Relaxed structures from a DFT study of interstitial H in amorphous In-Ga oxide (In:Ga = 2:1)

They can include metastable forms and reference structures, such as a clean host or a free molecule. Learned potentials proposed many of the starting structures, and made any amorphous part.

A periodic cell (Ga24HIn48O108, charge -1), relaxed in r2SCAN:
181
Lattice="13.1881 0 0 0 13.1881 0 0 0 13.1881" pbc="T T T"
In 2.413 0.881 0.233
In 8.327 0.979 0.234
O 2.416 7.219 0.282
O 7.516 7.388 0.344
O 12.011 10.483 0.281
In 0.761 11.218 0.403
O 2.797 11.977 0.507
O 10.25 12.767 0.504
O 10.529 8.163 0.603
Ga 4.497 11.27 0.734
O 3.752 3.711 0.943
Ga 0.647 6.933 0.916
Ga 8.786 8.575 0.93
O 8.16 10.307 0.945
O 11.938 3.103 1.04
In 11.745 0.986 1.082
In 10.032 4.04 1.062
O 0.62 0.318 1.228
O 6.432 2.05 1.336
Ga 0.258 4.013 1.358
O 7.585 4.804 1.43
O 0.4 8.657 1.542
Ga 11.772 9.229 1.605
O 9.507 2.133 1.657
O 5.616 8.485 1.802
O 12.937 5.751 2.042
O 7.819 13.081 2.007
O 3.558 0.92 2.07
In 3.636 7.652 2.096
In 9.459 11.806 2.206
Ga 6.857 3.464 2.447
In 6.842 6.693 2.374
O 5.255 11.438 2.385
In 5.795 0.31 2.475
O 4.823 6.018 2.51
H 2.203 6.43 2.563
O 8.305 8.268 2.743
O 0.672 11.175 2.65
O 1.27 3.529 2.768
O 10.071 5.246 2.769
In 6.776 10.02 2.842
O 10.94 10.411 2.891
O 10.964 0.122 3.029
In 3.276 2.899 2.952
O 2.943 9.257 3.132
In 1.93 12.959 3.1
O 11.674 8.026 3.236
O 5.289 3.476 3.461
Ga 11.476 6.192 3.477
In 0.861 9.158 3.583
In 9.584 1.655 3.658
In 1.289 5.38 3.896
O 8.475 10.76 3.893
O 7.886 3.04 3.966
In 9.857 8.822 4.047
In 12.204 11.895 4.063
O 6.96 5.74 4.199
Ga 4.906 5.305 4.269
Ga 3.849 10.174 4.432
O 0.4 0.163 4.496
O 5.714 0.664 4.487
O 2.653 1.468 4.534
O 3.109 4.515 4.539
O 3.161 11.856 4.479
In 8.913 4.933 4.6
O 10.491 3.242 4.74
O 1.167 7.394 4.716
O 5.624 9.791 4.668
O 12.54 5.335 4.755
O 9.996 6.775 4.955
O 8.811 0.425 5.128
O 0.098 10.301 5.203
In 6.157 2.562 5.258
O 4.584 6.878 5.367
In 4.047 0.177 5.683
Ga 1.181 1.208 5.796
In 9.015 11.563 5.803
O 5.398 4.419 5.994
O 3.031 9.586 6.016
O 11.1 11.822 5.955
In 2.735 7.466 6.084
O 9.876 9.379 6.056
Ga 11.374 2.948 6.283
O 7.259 8.02 6.425
Ga 6.318 9.551 6.351
In 3.317 3.85 6.619
In 12.862 6.303 6.562
In 1.57 11.036 6.565
Ga 8.848 1.237 6.742
O 12.443 1.443 6.714
O 4.515 2.028 6.66
O 8.242 5.359 6.725
In 6.189 6.23 6.667
O 7.2 11.127 6.725
O 1.705 5.603 6.796
In 11.826 9.9 6.807
O 2.135 13.044 6.826
O 1.594 2.668 6.868
In 9.271 7.438 6.88
O 7.277 2.146 7.04
O 9.897 2.612 7.346
O 13.044 8.235 7.318
O 12.181 4.173 7.466
O 4.802 12.463 7.539
O 9.367 12.971 7.714
O 11.009 6.649 7.841
O 12.994 11.364 7.915
In 11.576 12.95 7.967
In 8.348 3.81 8.138
O 3.015 7.609 8.118
O 5.454 9.654 8.159
Ga 6.306 11.584 8.325
In 5.6 1.772 8.401
In 0.231 2.65 8.428
O 3.893 4.585 8.532
O 2.4 10.628 8.543
O 5.927 6.552 8.749
Ga 3.605 9.226 8.652
O 11.042 9.427 8.736
In 3.087 12.73 8.812
Ga 11.4 5.119 8.941
In 2.206 5.773 8.861
O 8.691 8.221 8.889
Ga 12.203 7.924 9.087
O 6.542 0.067 9.35
O 13.092 6.109 9.284
O 6.636 3.414 9.369
O 9.543 4.985 9.402
O 12.175 1.282 9.484
O 7.831 10.936 9.459
O 3.888 1.397 9.576
In 6.681 8.303 9.553
Ga 9.595 10.079 9.642
O 1.272 12.949 9.746
In 8.677 13.015 9.741
O 8.932 1.992 9.823
O 1.494 3.614 9.79
O 10.552 11.93 9.831
Ga 9.228 6.751 9.941
In 0.593 10.906 9.923
In 5.32 5.071 10.144
O 0.23 8.856 10.139
O 11.864 4.014 10.412
O 4.184 11.723 10.437
O 3.62 8.805 10.472
O 10.869 7.252 10.596
Ga 2.82 2.486 10.685
In 10.705 2.397 10.934
O 2.154 6.136 10.938
O 7.682 6.682 10.86
Ga 0.082 0.591 10.992
Ga 7.666 2.804 10.992
In 5.349 0.059 11.241
In 0.348 4.969 11.182
O 3.947 3.837 11.316
O 6.415 9.333 11.315
In 1.696 8.107 11.414
O 9.519 9.994 11.513
Ga 3.56 10.36 11.465
O 12.938 12.01 11.605
O 1.439 1.699 11.726
O 6.618 4.162 11.818
O 8.517 12.725 11.801
O 6.701 1.524 11.897
O 1.732 10.204 11.857
In 10.868 11.636 12.024
O 11.809 1.154 12.118
O 4.956 6.309 12.09
In 7.608 10.865 12.075
O 4.022 1.302 12.246
O 9.111 2.886 12.323
Ga 11.078 7.024 12.405
O 12.919 6.854 12.461
In 7.88 5.561 12.59
In 3.213 5.272 12.783
O 9.996 5.566 12.797
In 5.594 8.132 12.765
O 5.863 11.969 12.839
In 5.237 2.87 12.924
O 1.164 4.566 13.055
O 4.175 9.668 13.081

A periodic cell (Ga24HIn48O108, charge -1), relaxed in HSE06:
181
Lattice="13.1881 0 0 0 13.1881 0 0 0 13.1881" pbc="T T T"
In 2.443 0.84 0.207
In 8.349 0.974 0.225
O 2.402 7.213 0.279
O 7.506 7.373 0.348
O 12.025 10.501 0.309
In 0.767 11.233 0.423
O 2.842 11.953 0.422
O 10.274 12.78 0.494
O 10.52 8.185 0.573
Ga 4.537 11.259 0.718
O 3.79 3.751 0.942
Ga 0.64 6.95 0.938
Ga 8.776 8.553 0.937
O 8.179 10.291 0.94
In 11.791 0.961 1.064
O 11.946 3.068 1.111
In 10.058 4.022 1.075
O 0.637 0.271 1.184
O 6.399 2.044 1.368
Ga 0.262 4.018 1.352
O 7.528 4.812 1.434
O 0.385 8.657 1.595
Ga 11.761 9.229 1.616
O 9.438 2.164 1.677
O 5.618 8.485 1.781
O 12.921 5.743 2.024
O 7.834 13.064 1.971
O 3.508 0.934 2.062
In 3.63 7.676 2.073
In 9.476 11.81 2.194
In 6.809 6.688 2.37
O 5.302 11.453 2.356
In 5.838 0.306 2.499
Ga 6.848 3.461 2.465
H 2.169 6.458 2.528
O 4.79 6.063 2.557
O 8.284 8.262 2.746
O 0.713 11.197 2.661
O 1.301 3.572 2.753
O 10.063 5.211 2.783
In 6.781 10.007 2.834
In 3.283 2.915 2.943
O 10.947 10.426 2.903
O 10.975 0.135 3.012
O 2.979 9.287 3.108
In 1.944 12.983 3.12
O 11.59 8.004 3.196
O 5.275 3.492 3.477
Ga 11.455 6.181 3.473
In 0.92 9.204 3.591
In 9.606 1.674 3.659
In 1.301 5.41 3.887
O 8.474 10.763 3.874
O 7.875 3.046 3.988
In 9.836 8.814 4.04
In 12.207 11.907 4.065
O 6.946 5.742 4.189
Ga 4.895 5.322 4.294
Ga 3.862 10.198 4.428
O 3.232 11.896 4.437
O 0.398 0.182 4.485
O 5.711 0.692 4.489
O 2.659 1.479 4.541
O 3.096 4.531 4.562
In 8.884 4.938 4.6
O 12.56 5.388 4.749
O 1.217 7.426 4.685
O 5.63 9.792 4.667
O 10.494 3.238 4.756
O 9.962 6.76 4.959
O 8.835 0.43 5.117
O 0.1 10.317 5.201
In 6.145 2.583 5.268
O 4.582 6.876 5.421
In 4.053 0.191 5.689
Ga 1.194 1.204 5.796
In 9.013 11.566 5.776
O 11.089 11.809 5.943
O 5.389 4.425 6.01
O 9.87 9.365 6.037
O 2.995 9.611 5.976
In 2.734 7.488 6.09
Ga 11.357 2.929 6.302
Ga 6.325 9.545 6.35
O 7.245 8.008 6.452
In 3.31 3.851 6.628
In 12.854 6.292 6.581
In 1.548 11.027 6.594
Ga 8.834 1.229 6.736
O 12.434 1.433 6.724
O 4.515 2.035 6.671
O 8.213 5.347 6.729
In 6.174 6.226 6.702
O 7.207 11.123 6.712
O 1.691 5.636 6.812
In 11.809 9.897 6.792
O 2.14 13.024 6.813
O 1.593 2.661 6.871
In 9.264 7.427 6.875
O 7.263 2.129 7.04
O 9.867 2.611 7.341
O 13.011 8.233 7.298
O 12.173 4.154 7.475
O 4.811 12.481 7.552
O 9.373 12.978 7.713
O 11.005 6.634 7.832
O 12.971 11.354 7.913
In 11.572 12.951 7.971
In 8.332 3.805 8.134
O 3.016 7.641 8.115
O 5.462 9.66 8.169
Ga 6.321 11.58 8.315
In 5.601 1.743 8.402
In 0.233 2.648 8.421
O 3.87 4.606 8.532
O 2.401 10.631 8.542
Ga 3.614 9.24 8.687
O 11.021 9.414 8.715
O 5.92 6.539 8.778
In 3.089 12.725 8.822
Ga 11.398 5.114 8.944
In 2.211 5.811 8.856
O 8.69 8.173 8.876
Ga 12.193 7.923 9.073
O 13.087 6.109 9.273
O 6.541 0.05 9.367
O 6.638 3.389 9.372
O 9.541 4.97 9.382
O 7.856 10.939 9.433
O 12.189 1.286 9.478
O 3.881 1.398 9.564
In 6.708 8.277 9.553
Ga 9.615 10.115 9.634
O 1.263 12.92 9.729
In 8.682 13.011 9.744
O 8.945 1.973 9.842
O 1.479 3.596 9.795
O 10.557 11.938 9.822
Ga 9.235 6.728 9.939
In 0.578 10.903 9.92
O 0.226 8.859 10.118
In 5.315 5.05 10.153
O 11.851 4.031 10.429
O 3.577 8.836 10.496
O 4.136 11.746 10.479
O 10.87 7.227 10.601
Ga 2.822 2.489 10.672
In 10.716 2.397 10.932
O 2.132 6.145 10.927
O 7.705 6.657 10.877
Ga 0.089 0.584 10.981
Ga 7.674 2.788 11.001
In 0.352 4.962 11.166
In 5.362 0.05 11.255
O 3.942 3.837 11.314
O 6.464 9.303 11.307
In 1.667 8.106 11.415
O 9.541 10.012 11.497
Ga 3.501 10.385 11.505
O 12.918 12.008 11.585
O 1.48 1.65 11.71
O 6.625 4.151 11.82
O 8.533 12.71 11.798
O 6.722 1.513 11.922
O 1.684 10.181 11.893
In 10.877 11.621 12.031
O 11.848 1.195 12.116
O 4.934 6.314 12.075
In 7.632 10.851 12.078
O 4.06 1.308 12.254
O 9.13 2.875 12.32
Ga 11.078 7.011 12.412
O 12.921 6.86 12.479
In 7.885 5.546 12.607
In 5.599 8.124 12.74
In 3.201 5.269 12.774
O 9.996 5.558 12.836
O 5.89 11.934 12.803
In 5.248 2.874 12.935
O 1.157 4.529 13.027
O 4.193 9.66 13.073

A periodic cell (Ga24In48O108), relaxed in r2SCAN:
180
Lattice="13.1881 0 0 0 13.1881 0 0 0 13.1881" pbc="T T T"
In 2.44 0.877 0.22
In 8.334 0.976 0.246
O 11.984 10.52 0.305
O 7.513 7.357 0.364
In 0.753 11.208 0.383
O 2.784 11.957 0.402
O 10.253 12.808 0.502
O 10.555 8.164 0.596
O 2.463 6.962 0.744
Ga 4.432 11.19 0.802
Ga 8.802 8.529 0.945
O 3.773 3.644 0.966
Ga 0.634 6.999 0.975
O 8.18 10.267 0.965
In 11.78 0.995 1.09
In 10.048 4.045 1.099
O 11.951 3.108 1.18
O 0.66 0.399 1.257
O 6.449 2.027 1.349
Ga 0.289 4.032 1.399
O 7.611 4.784 1.447
O 0.408 8.74 1.534
Ga 11.764 9.255 1.629
O 9.436 2.171 1.704
O 5.628 8.442 1.866
O 7.795 13.023 1.968
O 3.586 0.885 2.066
O 12.988 5.771 2.072
In 9.462 11.812 2.202
In 6.837 6.661 2.382
In 3.632 7.642 2.4
O 5.219 11.397 2.449
In 5.799 0.274 2.47
Ga 6.947 3.41 2.469
O 4.78 5.976 2.593
O 0.677 11.263 2.622
O 1.351 3.597 2.801
O 10.101 5.266 2.8
O 8.33 8.229 2.757
O 3.058 9.561 2.824
In 6.8 9.988 2.844
O 10.934 10.431 2.908
O 10.982 0.147 3.018
In 3.357 2.883 2.958
In 1.902 13.042 3.107
O 11.668 8.039 3.215
Ga 11.537 6.213 3.411
O 5.37 3.446 3.484
In 1.056 9.303 3.504
In 9.663 1.691 3.698
O 1.933 7.276 3.916
O 8.47 10.758 3.885
O 7.953 3.047 4.026
In 1.34 5.221 4.15
In 9.864 8.805 4.058
In 12.195 11.901 4.051
O 6.998 5.726 4.202
Ga 5.013 5.258 4.331
Ga 3.907 10.309 4.27
O 0.39 0.163 4.542
O 5.723 0.644 4.487
O 2.65 1.494 4.529
O 3.116 11.921 4.513
O 3.215 4.444 4.596
In 8.95 4.965 4.639
O 5.609 9.775 4.673
O 10.587 3.28 4.76
O 12.589 5.513 4.774
O 10.012 6.791 5.031
O 8.839 0.43 5.128
O 0.096 10.261 5.13
In 6.218 2.523 5.277
O 4.659 6.84 5.413
In 4.057 0.197 5.696
O 2.845 9.553 5.678
Ga 1.189 1.234 5.806
In 9.002 11.552 5.792
O 11.095 11.829 5.931
In 2.781 7.476 5.957
O 5.487 4.381 6.055
O 9.838 9.401 6.053
Ga 11.367 2.914 6.335
Ga 6.303 9.541 6.355
O 7.233 8.012 6.476
In 1.575 11.083 6.47
O 1.632 5.736 6.575
O 4.548 2.011 6.677
In 3.396 3.799 6.653
In 12.721 6.211 6.704
O 7.183 11.122 6.721
Ga 8.848 1.197 6.764
O 12.459 1.437 6.759
O 1.563 2.759 6.819
O 8.246 5.364 6.782
In 6.189 6.214 6.773
In 11.809 9.915 6.751
O 2.138 13.088 6.838
In 9.243 7.472 6.909
O 7.279 2.089 7.084
O 12.947 8.203 7.219
O 9.877 2.59 7.357
O 12.147 4.165 7.522
O 4.809 12.479 7.555
O 9.363 12.932 7.733
O 12.988 11.365 7.857
O 10.939 6.629 7.954
O 2.95 7.67 8.016
In 11.566 12.94 7.983
In 8.325 3.784 8.161
O 5.425 9.653 8.161
Ga 6.298 11.56 8.329
In 5.613 1.704 8.433
In 0.257 2.615 8.44
O 2.402 10.638 8.44
O 3.833 4.687 8.5
Ga 3.588 9.233 8.664
O 10.986 9.442 8.679
In 2.16 5.859 8.792
O 5.875 6.575 8.827
In 3.078 12.723 8.82
O 8.681 8.195 8.924
Ga 11.369 5.095 9.037
Ga 12.121 7.945 9.031
O 13.143 6.108 9.209
O 6.524 0.011 9.405
O 6.597 3.401 9.384
O 12.148 1.301 9.504
O 3.845 1.413 9.527
O 9.517 4.922 9.475
O 7.812 10.893 9.46
In 6.682 8.311 9.61
Ga 9.571 10.069 9.645
O 1.226 12.965 9.699
O 8.915 1.966 9.838
O 1.51 3.604 9.775
In 8.664 12.987 9.767
In 0.557 10.944 9.868
O 10.554 11.926 9.851
Ga 9.228 6.72 9.96
O 0.165 8.902 10.019
In 5.287 5.08 10.2
O 11.872 4.044 10.491
O 3.536 8.799 10.457
O 4.115 11.709 10.477
O 10.899 7.204 10.594
Ga 2.84 2.47 10.697
In 10.691 2.402 10.946
O 7.693 6.668 10.893
Ga 0.072 0.602 11.003
Ga 7.65 2.791 11.001
O 2.149 6.171 10.959
In 0.424 4.905 11.182
O 3.926 3.849 11.338
In 1.555 8.108 11.296
In 5.357 13.173 11.307
O 6.373 9.308 11.374
O 9.512 9.975 11.513
Ga 3.503 10.33 11.504
O 12.933 12.019 11.604
O 1.453 1.679 11.712
O 6.616 4.154 11.837
O 8.493 12.681 11.823
O 6.703 1.496 11.908
O 1.658 10.136 11.852
In 10.848 11.628 12.035
O 11.839 1.212 12.145
O 4.919 6.297 12.127
In 7.592 10.824 12.126
O 4.031 1.308 12.206
O 9.105 2.886 12.331
Ga 11.119 7.02 12.411
O 12.989 6.918 12.473
In 7.914 5.534 12.607
O 10.04 5.563 12.825
In 5.556 8.1 12.845
In 5.26 2.848 12.934
In 3.217 5.251 12.879
O 5.823 11.907 12.914
O 1.175 4.476 13.051
O 4.12 9.615 13.097

A periodic cell (Ga24HIn48O108, charge +1), relaxed in r2SCAN:
181
Lattice="13.1881 0 0 0 13.1881 0 0 0 13.1881" pbc="T T T"
In 2.474 0.926 0.2
In 8.293 0.988 0.235
O 11.953 10.622 0.345
O 2.798 11.992 0.325
O 7.551 7.408 0.399
In 0.76 11.236 0.362
O 10.224 12.916 0.503
O 10.578 8.196 0.596
H 5.05 5.957 0.759
O 2.38 6.875 0.816
Ga 4.427 11.23 0.781
O 3.679 3.581 0.904
O 8.172 10.308 0.948
Ga 0.557 6.999 0.988
Ga 8.835 8.591 0.957
In 11.868 0.944 1.072
In 9.985 4.089 1.103
O 0.707 0.395 1.236
O 6.362 2.009 1.306
O 11.815 3.048 1.312
Ga 0.165 4.009 1.425
O 7.536 4.823 1.439
O 0.385 8.76 1.496
Ga 11.76 9.309 1.625
O 8.999 2.408 1.839
O 12.87 5.762 2.038
O 5.648 8.472 1.974
O 7.773 13.038 1.952
O 3.576 0.871 2.057
In 9.45 11.861 2.202
Ga 7.137 3.287 2.423
In 6.917 6.699 2.447
In 3.607 7.606 2.434
O 5.201 11.417 2.428
In 5.772 0.286 2.459
O 4.829 5.969 2.514
O 0.673 11.268 2.604
O 1.323 3.605 2.762
O 10.036 5.325 2.803
O 8.369 8.281 2.768
O 3.038 9.53 2.847
In 3.363 2.876 2.931
In 6.799 10.048 2.875
O 10.924 10.48 2.913
O 10.978 0.213 2.987
In 1.905 13.033 3.1
O 11.687 8.085 3.225
O 5.429 3.436 3.415
Ga 11.488 6.253 3.427
In 1.018 9.293 3.484
In 9.691 1.75 3.703
O 1.902 7.265 3.911
O 8.471 10.799 3.895
O 7.961 3.096 4.149
In 1.316 5.209 4.125
In 9.882 8.85 4.074
In 12.185 11.925 4.051
Ga 5.032 5.214 4.257
O 6.995 5.8 4.281
Ga 3.882 10.275 4.296
O 0.374 0.19 4.508
O 5.723 0.622 4.479
O 2.645 1.491 4.512
O 3.214 4.436 4.518
O 3.087 11.892 4.518
O 10.651 3.319 4.731
In 8.957 4.983 4.673
O 5.606 9.835 4.7
O 12.576 5.536 4.754
O 10.032 6.82 5.042
O 8.88 0.427 5.091
O 0.099 10.266 5.123
In 6.197 2.523 5.245
O 4.631 6.835 5.307
In 4.045 0.18 5.668
O 2.866 9.529 5.732
Ga 1.18 1.223 5.796
In 9.004 11.564 5.808
O 11.104 11.835 5.93
O 5.454 4.382 6.025
In 2.777 7.449 5.956
O 9.832 9.424 6.067
Ga 11.381 2.915 6.319
Ga 6.299 9.57 6.37
O 7.235 8.043 6.472
In 1.575 11.064 6.475
O 4.529 2.002 6.625
In 3.37 3.773 6.569
O 1.62 5.714 6.557
In 6.216 6.233 6.634
Ga 8.85 1.192 6.723
In 12.708 6.214 6.683
O 12.456 1.43 6.758
O 1.54 2.756 6.794
O 8.259 5.374 6.776
In 11.814 9.916 6.752
O 7.193 11.13 6.768
O 2.136 13.076 6.828
In 9.245 7.497 6.924
O 7.269 2.05 7.047
O 12.945 8.197 7.226
O 9.869 2.596 7.31
O 12.139 4.17 7.518
O 4.838 12.533 7.581
O 9.363 12.939 7.719
O 10.939 6.621 7.949
O 12.987 11.355 7.859
O 2.963 7.622 8.027
In 11.57 12.94 7.976
In 8.31 3.761 8.114
O 5.414 9.643 8.184
In 5.604 1.556 8.342
In 0.251 2.622 8.433
O 3.76 4.626 8.431
Ga 6.298 11.531 8.377
O 2.401 10.624 8.451
Ga 3.565 9.204 8.671
O 10.96 9.42 8.665
In 2.12 5.827 8.791
O 5.891 6.494 8.76
In 3.066 12.717 8.821
O 8.647 8.18 8.93
Ga 11.309 5.083 9.012
Ga 12.104 7.935 9.031
O 13.141 6.114 9.236
O 6.597 3.273 9.316
O 6.54 13.165 9.438
O 12.15 1.302 9.503
O 3.835 1.432 9.486
O 9.451 4.925 9.459
O 7.81 10.876 9.512
In 6.638 8.257 9.604
Ga 9.572 10.055 9.658
O 1.22 12.955 9.69
O 8.936 1.97 9.83
O 1.489 3.638 9.774
O 10.558 11.92 9.84
In 8.679 12.989 9.753
In 5.285 4.843 9.898
In 0.538 10.943 9.873
Ga 9.178 6.711 9.977
O 0.134 8.903 10.027
O 11.817 4.05 10.465
O 3.531 8.769 10.473
O 4.118 11.704 10.471
O 10.861 7.193 10.588
Ga 2.851 2.49 10.671
O 7.636 6.709 10.916
Ga 0.091 0.609 10.99
In 10.696 2.384 10.954
Ga 7.67 2.787 10.984
O 2.157 6.167 11.015
In 0.347 4.939 11.158
In 5.345 0.005 11.302
O 3.924 3.944 11.293
In 1.519 8.109 11.302
O 6.335 9.283 11.375
O 9.526 9.971 11.527
Ga 3.501 10.323 11.5
O 12.917 12.035 11.602
O 1.477 1.688 11.683
O 6.597 4.192 11.729
O 1.651 10.137 11.844
O 8.525 12.68 11.812
O 6.709 1.513 11.894
In 10.817 11.671 12.039
O 4.039 1.381 12.146
In 7.593 10.827 12.071
O 11.899 1.26 12.155
O 9.11 2.863 12.352
Ga 11.085 7.035 12.405
O 12.96 6.919 12.457
In 7.846 5.568 12.622
O 9.988 5.587 12.816
In 5.269 2.908 12.906
In 3.016 5.171 12.877
O 5.828 11.903 12.879
O 1.01 4.394 13.032
O 4.976 6.226 12.995
In 5.639 8.239 13.002
O 4.094 9.626 13.122

A periodic cell (Ga24HIn48O108, charge +1), relaxed in HSE06:
181
Lattice="13.1881 0 0 0 13.1881 0 0 0 13.1881" pbc="T T T"
In 2.483 0.875 0.187
In 8.309 0.988 0.232
O 2.822 11.965 0.3
O 7.547 7.391 0.407
O 11.973 10.62 0.361
In 0.761 11.244 0.386
O 10.241 12.908 0.501
O 10.566 8.216 0.571
H 5.045 5.97 0.741
O 2.367 6.87 0.822
Ga 4.462 11.228 0.765
O 3.721 3.633 0.91
O 8.175 10.295 0.944
Ga 0.55 7.018 1.003
Ga 8.826 8.576 0.966
In 11.877 0.941 1.06
In 10.007 4.075 1.117
O 0.701 0.352 1.206
O 6.351 2.012 1.33
O 11.839 3.041 1.3
Ga 0.176 4.025 1.41
O 7.515 4.827 1.442
O 0.372 8.755 1.571
Ga 11.749 9.307 1.638
O 9.007 2.411 1.839
O 7.792 13.047 1.939
O 3.547 0.891 2.047
O 12.852 5.763 2.017
O 5.655 8.479 1.961
In 9.456 11.86 2.196
Ga 7.119 3.303 2.431
In 6.897 6.697 2.448
In 3.601 7.616 2.404
O 5.244 11.437 2.4
In 5.8 0.293 2.474
O 4.82 5.998 2.544
O 0.706 11.279 2.619
O 1.347 3.655 2.744
O 10.036 5.286 2.821
O 8.349 8.279 2.772
O 3.071 9.534 2.842
In 3.366 2.893 2.922
In 6.798 10.039 2.874
O 10.924 10.489 2.921
O 10.977 0.218 2.979
In 1.913 13.045 3.108
O 11.598 8.059 3.193
O 5.413 3.448 3.43
Ga 11.48 6.235 3.412
In 1.071 9.335 3.508
In 9.685 1.747 3.699
O 1.922 7.276 3.906
O 8.463 10.804 3.88
O 7.948 3.093 4.144
In 1.329 5.233 4.125
In 9.859 8.834 4.073
In 12.183 11.934 4.051
Ga 5.025 5.225 4.276
O 6.987 5.792 4.271
Ga 3.891 10.287 4.296
O 0.374 0.196 4.497
O 5.716 0.65 4.478
O 2.646 1.496 4.509
O 3.203 4.439 4.542
O 3.142 11.921 4.484
O 10.633 3.297 4.746
In 8.933 4.98 4.676
O 12.591 5.567 4.743
O 5.607 9.836 4.708
O 8.888 0.431 5.096
O 9.997 6.802 5.056
O 0.09 10.28 5.124
In 6.192 2.538 5.252
O 4.635 6.825 5.353
In 4.049 0.19 5.668
O 2.805 9.541 5.673
Ga 1.19 1.216 5.789
In 9.001 11.566 5.785
In 2.787 7.465 5.945
O 11.09 11.827 5.92
O 5.448 4.38 6.037
O 9.824 9.415 6.049
Ga 11.366 2.904 6.33
Ga 6.311 9.562 6.376
O 7.22 8.025 6.483
In 1.548 11.056 6.496
O 4.531 1.999 6.636
In 3.37 3.76 6.576
O 1.604 5.765 6.559
Ga 8.841 1.19 6.727
In 6.207 6.22 6.668
In 12.7 6.224 6.675
In 11.79 9.922 6.745
O 12.447 1.426 6.762
O 1.545 2.741 6.794
O 8.231 5.352 6.781
O 7.205 11.123 6.761
O 2.138 13.054 6.812
In 9.234 7.487 6.92
O 7.26 2.042 7.049
O 12.904 8.206 7.216
O 9.851 2.596 7.315
O 12.142 4.161 7.513
O 4.846 12.538 7.586
O 9.373 12.952 7.729
O 10.944 6.612 7.946
O 12.962 11.356 7.862
O 2.979 7.658 8.008
In 11.565 12.951 7.977
In 8.304 3.756 8.121
O 5.429 9.649 8.195
In 5.606 1.535 8.342
In 0.254 2.62 8.418
O 3.724 4.645 8.423
O 2.406 10.629 8.435
Ga 6.316 11.526 8.371
Ga 3.579 9.223 8.691
O 10.932 9.417 8.654
In 2.122 5.885 8.767
O 5.879 6.47 8.794
In 3.07 12.709 8.822
O 8.638 8.121 8.907
Ga 11.322 5.076 9.004
Ga 12.087 7.942 9.018
O 13.158 6.108 9.221
O 6.596 3.261 9.321
O 9.468 4.91 9.44
O 6.538 13.154 9.446
O 12.169 1.303 9.496
O 3.844 1.419 9.492
O 7.839 10.892 9.497
In 6.668 8.213 9.62
Ga 9.602 10.123 9.663
O 1.225 12.928 9.689
O 1.482 3.586 9.783
O 10.562 11.936 9.843
In 8.68 13 9.763
O 8.942 1.967 9.852
In 5.26 4.806 9.888
In 0.524 10.945 9.868
Ga 9.199 6.69 9.968
O 0.13 8.912 10.001
O 11.819 4.059 10.47
O 3.486 8.796 10.481
O 4.079 11.718 10.499
O 10.872 7.178 10.59
Ga 2.851 2.47 10.679
O 7.678 6.688 10.933
Ga 0.091 0.6 10.982
In 10.704 2.394 10.958
Ga 7.669 2.777 11.001
O 2.142 6.178 10.996
In 0.377 4.91 11.125
In 5.342 0.004 11.302
O 3.913 3.94 11.289
In 1.48 8.108 11.296
O 6.388 9.257 11.372
O 9.545 10.004 11.522
Ga 3.452 10.338 11.525
O 12.908 12.028 11.588
O 1.494 1.642 11.688
O 6.599 4.183 11.743
O 8.528 12.683 11.813
O 6.71 1.507 11.913
O 1.617 10.112 11.884
O 11.9 1.261 12.144
In 7.612 10.828 12.073
In 10.835 11.666 12.052
O 4.05 1.384 12.158
O 9.119 2.852 12.354
Ga 11.09 7.029 12.411
O 12.965 6.957 12.472
In 7.86 5.554 12.633
O 9.996 5.58 12.847
O 5.844 11.888 12.843
In 5.271 2.905 12.918
In 3.012 5.179 12.872
O 1.014 4.401 13.009
O 4.949 6.259 12.993
In 5.657 8.246 12.996
O 4.122 9.629 13.109
